Relaxed crystal structures

YS (Fm-3m), relaxed in r2SCAN+rVV10:
{"group": "Fm-3m", "cell": {"a": 5.508}, "sites": [["Y", "4a", 0, 0, 0], ["S", "4b", 0.5, 0.5, 0.5]]}

YO (Fm-3m), relaxed in r2SCAN+rVV10:
{"group": "Fm-3m", "cell": {"a": 4.782}, "sites": [["Y", "4a", 0, 0, 0], ["O", "4b", 0.5, 0.5, 0.5]]}

Y4ON3 (Pm-3m), relaxed in r2SCAN+rVV10:
{"group": "Pm-3m", "cell": {"a": 4.853}, "sites": [["Y", "1a", 0, 0, 0], ["Y", "3c", 0, 0.5, 0.5], ["O", "1b", 0.5, 0.5, 0.5], ["N", "3d", 0.5, 0, 0]]}

Y8N7 (Fm-3m), relaxed in r2SCAN+rVV10:
{"group": "Fm-3m", "cell": {"a": 9.789}, "sites": [["Y", "24e", 0.2552, 0, 0], ["Y", "8c", 0.25, 0.25, 0.25], ["N", "4b", 0.5, 0.5, 0.5], ["N", "24d", 0, 0.25, 0.25]]}

YH2 (Fm-3m), relaxed in r2SCAN+rVV10:
{"group": "Fm-3m", "cell": {"a": 5.188}, "sites": [["Y", "4a", 0, 0, 0], ["H", "8c", 0.25, 0.25, 0.25]]}

Ca2Y6S7 (Fm-3m), relaxed in r2SCAN+rVV10:
{"group": "Fm-3m", "cell": {"a": 11.031}, "sites": [["Y", "24e", 0.2544, 0, 0], ["Ca", "8c", 0.25, 0.25, 0.25], ["S", "4b", 0.5, 0.5, 0.5], ["S", "24d", 0, 0.25, 0.25]]}

Y6Th2N7 (Fm-3m), relaxed in r2SCAN+rVV10:
{"group": "Fm-3m", "cell": {"a": 9.975}, "sites": [["Y", "24e", 0.2571, 0, 0], ["Th", "8c", 0.25, 0.25, 0.25], ["N", "4b", 0.5, 0.5, 0.5], ["N", "24d", 0, 0.25, 0.25]]}

Y7S8 (Fm-3m), relaxed in r2SCAN+rVV10:
{"group": "Fm-3m", "cell": {"a": 10.993}, "sites": [["S", "24e", 0.2496, 0, 0], ["S", "8c", 0.25, 0.25, 0.25], ["Y", "4b", 0.5, 0.5, 0.5], ["Y", "24d", 0, 0.25, 0.25]]}

Lu2Y6N7 (Fm-3m), relaxed in r2SCAN+rVV10:
{"group": "Fm-3m", "cell": {"a": 9.704}, "sites": [["Y", "24e", 0.2547, 0, 0], ["Lu", "8c", 0.25, 0.25, 0.25], ["N", "4b", 0.5, 0.5, 0.5], ["N", "24d", 0, 0.25, 0.25]]}

YSe (Fm-3m), relaxed in r2SCAN+rVV10:
{"group": "Fm-3m", "cell": {"a": 5.738}, "sites": [["Y", "4a", 0, 0, 0], ["Se", "4b", 0.5, 0.5, 0.5]]}
